Relaxed structures: P3121 GeO2(10-11) on P3121 AlAsO4(01-12)

2 cells of GeO2(10-11) on 1 of AlAsO4(01-12), with [1-210] along [2-1-10]; the film is strained by +0.6% and −0.3% in the plane and +0.4% along its normal. The learned potential PET-MAD placed the film on the substrate, for up to three pairs of terminations. DFT then relaxed up to 6 Å on each side of the interface, with the rest of the substrate held and the rest of the film rigid, and the same atoms of each slab alone.

The interface (18 Al, 18 As, 36 Ge and 144 O atoms), relaxed in r2SCAN+rVV10:
216
Lattice="4.9585 0 0 0 14.1191 0 0 0 53.76" pbc="T T F"
O 3.459 9.316 6.742
O 2.095 3.025 7.208
O 4.76 0.698 7.647
O 4.281 5.431 7.636
O 1.508 7.55 7.66
As 3.171 4.163 8.042
As 2.613 8.801 8.015
Al 0.727 2.214 8.126
O 2.534 13.107 8.191
Al 0.78 6.212 8.499
O 0.008 12.183 8.504
As 4.095 13.603 8.599
O 4.285 3.105 8.744
O 1.782 10.094 8.833
O 1.953 4.907 8.906
Al 1.63 11.778 8.925
O 3.569 8.296 9.365
O 1.459 1.613 9.595
O 0.967 6.855 10.15
O 3.972 13.967 10.255
O 1.796 12.07 10.894
Al 3.614 8.933 10.977
O 4.242 5.036 11.063
As 1.125 1.987 11.193
O 4.547 10.475 11.301
As 0.222 6.349 11.539
Al 2.819 13.523 11.491
O 4.486 2.2 11.632
O 1.927 3.401 11.57
O 2.071 9.417 11.691
Al 3.6 3.691 11.928
As 1.114 10.758 11.919
O 1.722 0.654 12.011
O 4.238 7.649 11.995
O 1.236 5.972 12.833
O 3.72 13.052 12.906
O 3.716 4.123 13.625
O 1.241 11.162 13.551
O 4.201 9.442 14.447
O 1.759 2.447 14.462
Al 1.12 6.404 14.529
As 3.593 13.457 14.538
O 4.437 0.767 14.833
As 2.731 3.742 14.933
O 2.001 7.886 14.855
Al 0.239 10.801 14.933
O 4.437 6.716 15.032
O 2.001 13.716 15.01
Al 1.12 1.079 15.337
As 3.593 8.146 15.328
O 1.759 5.036 15.404
O 4.201 12.161 15.419
O 3.716 3.36 16.241
O 1.241 10.44 16.315
O 1.236 1.511 17.033
O 3.72 8.55 16.959
Al 3.6 3.792 17.937
O 1.722 6.83 17.855
As 1.114 10.845 17.947
O 4.238 13.954 17.871
O 1.958 12.274 18.242
As 0.252 1.13 18.341
O 4.48 5.274 18.264
Al 2.718 8.189 18.341
O 1.958 4.104 18.441
O 4.48 11.104 18.419
As 1.114 5.533 18.736
Al 3.6 12.586 18.745
O 4.238 2.424 18.812
O 1.722 9.549 18.828
O 1.236 0.748 19.649
O 3.72 7.828 19.723
O 1.241 5.938 20.368
O 3.716 13.018 20.442
Al 1.128 1.192 21.344
O 4.211 4.21 21.287
O 1.782 11.351 21.32
As 3.624 8.232 21.352
O 4.478 9.65 21.646
O 2.019 2.663 21.676
O 4.444 1.496 21.843
Al 0.257 5.569 21.764
O 2.048 8.504 21.843
As 2.745 12.653 21.758
As 3.603 2.917 22.157
O 4.226 6.942 22.225
Al 1.151 9.968 22.18
O 1.77 13.94 22.217
O 1.276 5.224 23.132
O 3.713 12.293 23.078
O 3.735 3.288 23.782
O 1.24 10.402 23.889
O 1.729 1.604 24.742
O 4.254 8.718 24.686
As 1.158 5.618 24.763
Al 3.599 12.697 24.784
O 4.498 0.043 25.13
O 2 7.041 25.052
Al 2.775 2.959 25.207
O 4.525 5.872 25.211
As 0.227 10.016 25.163
O 1.972 13.019 25.336
As 1.115 0.319 25.598
O 1.76 4.327 25.634
Al 3.638 7.337 25.602
O 4.233 11.308 25.642
O 1.238 9.645 26.484
O 3.758 2.581 26.564
O 1.249 0.729 27.254
O 3.759 7.818 27.252
O 1.736 6.091 28.074
O 4.169 13.154 28.05
Ge 3.579 3.039 28.208
Ge 1.059 10.057 28.215
O 1.889 11.576 28.47
Ge 0.187 0.363 28.629
O 4.393 4.544 28.578
Ge 2.763 7.418 28.58
O 1.916 3.262 28.709
O 4.362 10.322 28.663
Ge 1.101 4.78 29.021
Ge 3.533 11.828 28.992
O 1.706 8.734 29.109
O 4.188 1.7 29.174
O 1.254 14.075 29.942
O 3.746 7.047 29.973
O 1.285 5.255 30.696
O 3.722 12.294 30.662
O 4.199 3.531 31.486
O 1.701 10.579 31.479
Ge 1.084 0.447 31.623
Ge 3.544 7.502 31.641
O 1.913 1.955 31.919
O 4.363 9.023 31.948
Ge 0.234 4.866 32.026
Ge 2.705 11.902 32.027
O 4.387 0.688 32.106
O 1.886 7.744 32.121
Ge 3.566 2.205 32.416
Ge 1.064 9.255 32.422
O 4.183 6.183 32.581
O 1.709 13.236 32.558
O 1.27 4.475 33.371
O 3.75 11.534 33.371
O 3.748 2.663 34.093
O 1.268 9.723 34.093
O 1.706 0.957 34.891
O 4.185 8.016 34.891
Ge 1.067 4.932 35.049
Ge 3.547 11.991 35.049
Ge 2.707 2.285 35.441
O 1.891 6.444 35.358
Ge 0.228 9.345 35.441
O 4.37 13.504 35.358
O 4.369 5.183 35.526
O 1.89 12.243 35.526
Ge 3.548 6.696 35.834
Ge 1.069 13.755 35.834
O 1.695 3.606 35.99
O 4.175 10.666 35.99
O 3.75 1.911 36.789
O 1.27 8.97 36.789
O 1.268 0.1 37.512
O 3.748 7.159 37.512
O 1.706 5.452 38.309
O 4.185 12.512 38.309
Ge 3.547 2.368 38.467
Ge 1.067 9.428 38.467
O 4.37 3.88 38.777
O 1.891 10.94 38.777
O 1.89 2.619 38.945
Ge 2.707 6.781 38.859
O 4.369 9.679 38.945
Ge 0.228 13.841 38.859
Ge 1.069 4.132 39.252
Ge 3.548 11.192 39.252
O 4.175 1.042 39.408
O 1.695 8.102 39.408
O 3.75 6.406 40.207
O 1.27 13.466 40.207
O 1.268 4.595 40.93
O 3.748 11.655 40.93
O 4.185 2.889 41.727
O 1.706 9.948 41.727
Ge 3.604 6.914 41.857
Ge 1.124 13.974 41.857
O 2.023 1.309 42.07
O 4.502 8.368 42.07
Ge 0.309 4.114 42.29
Ge 2.789 11.174 42.29
O 4.467 0.064 42.446
O 1.988 7.123 42.446
Ge 3.606 1.584 42.755
Ge 1.127 8.643 42.755
O 4.257 5.548 42.92
O 1.778 12.608 42.92
O 1.397 3.636 43.526
O 3.876 10.695 43.526
O 3.85 2.186 44.347
O 1.37 9.245 44.347
O 1.905 0.467 44.828
O 4.384 7.527 44.828
Ge 3.942 5.89 44.882
Ge 1.463 12.95 44.882
O 2.272 5.639 45.137
O 4.751 12.699 45.137
Ge 1.431 4.097 45.235
Ge 3.91 11.157 45.235
O 4.784 4.622 45.685
O 2.304 11.682 45.685
Ge 3.048 1.506 45.831
Ge 0.568 8.566 45.831
O 1.996 2.877 46.272
O 4.475 9.936 46.272
O 3.968 0.781 46.986
O 1.488 7.841 46.986

The strained slab of P3121 GeO2(10-11) alone (36 Ge and 72 O atoms), relaxed in r2SCAN+rVV10:
108
Lattice="4.9585 0 0 0 14.1191 0 0 0 33.6" pbc="T T F"
O 4.535 1.758 7.2
O 2.043 8.815 7.19
O 1.582 6.103 7.716
O 4.053 13.168 7.716
O 4.401 10.332 8.024
O 1.934 3.264 8.066
Ge 3.608 2.844 8.283
Ge 1.111 9.907 8.261
O 4.377 4.404 8.382
O 1.886 11.465 8.371
Ge 4.65 0.498 8.464
Ge 2.153 7.563 8.464
Ge 1.119 4.699 8.634
Ge 3.587 11.758 8.622
O 1.088 0.158 9.468
O 3.626 1.538 9.503
O 3.55 7.234 9.47
O 1.12 8.608 9.49
O 1.392 5.132 10.31
O 3.874 12.165 10.301
Ge 1.087 0.481 11.214
O 4.239 3.489 11.152
Ge 3.55 7.542 11.217
O 1.748 10.55 11.152
O 1.909 1.968 11.622
Ge 0.287 4.826 11.641
O 4.372 9.029 11.63
Ge 2.77 11.876 11.636
O 4.456 0.635 11.918
O 1.955 7.696 11.91
O 4.244 6.186 12.044
O 1.786 13.248 12.042
Ge 3.587 2.151 12.075
Ge 1.093 9.214 12.075
O 1.258 4.471 13.025
O 3.738 11.53 13.025
O 3.736 2.66 13.748
O 1.257 9.719 13.748
O 1.694 0.953 14.545
O 4.173 8.013 14.545
Ge 1.055 4.928 14.704
Ge 3.535 11.988 14.704
O 1.879 6.441 15.013
O 4.358 13.5 15.013
Ge 2.695 2.282 15.096
Ge 0.216 9.341 15.096
O 4.357 5.18 15.181
O 1.878 12.239 15.181
Ge 3.536 6.692 15.489
Ge 1.057 13.752 15.489
O 1.683 3.603 15.645
O 4.163 10.662 15.645
O 3.738 1.907 16.443
O 1.258 8.967 16.443
O 1.257 0.096 17.166
O 3.736 7.155 17.166
O 1.694 5.449 17.963
O 4.173 12.508 17.963
Ge 3.535 2.364 18.122
Ge 1.055 9.424 18.122
O 4.358 3.877 18.431
O 1.879 10.936 18.431
Ge 2.695 6.777 18.514
Ge 0.216 13.837 18.514
O 1.878 2.616 18.599
O 4.357 9.675 18.599
Ge 1.057 4.128 18.907
Ge 3.536 11.188 18.907
O 4.163 1.039 19.063
O 1.683 8.098 19.063
O 3.738 6.403 19.861
O 1.258 13.462 19.861
O 1.257 4.592 20.584
O 3.736 11.651 20.584
O 4.173 2.885 21.381
O 1.694 9.945 21.381
Ge 3.592 6.911 21.512
Ge 1.112 13.97 21.512
O 2.011 1.305 21.725
O 4.49 8.365 21.725
Ge 0.297 4.111 21.944
Ge 2.777 11.17 21.944
O 4.455 0.06 22.1
O 1.976 7.12 22.1
Ge 3.594 1.58 22.409
Ge 1.115 8.64 22.409
O 4.245 5.545 22.575
O 1.766 12.604 22.575
O 1.385 3.632 23.18
O 3.864 10.692 23.18
O 3.838 2.182 24.002
O 1.358 9.242 24.002
O 1.893 0.463 24.482
Ge 3.93 5.887 24.536
O 4.372 7.523 24.482
Ge 1.451 12.946 24.536
O 2.26 5.636 24.792
O 4.739 12.695 24.792
Ge 1.419 4.094 24.889
Ge 3.898 11.153 24.889
O 4.772 4.619 25.34
O 2.292 11.678 25.34
Ge 3.035 1.502 25.485
Ge 0.556 8.562 25.485
O 1.984 2.873 25.926
O 4.463 9.933 25.926
O 3.956 0.778 26.641
O 1.476 7.838 26.641
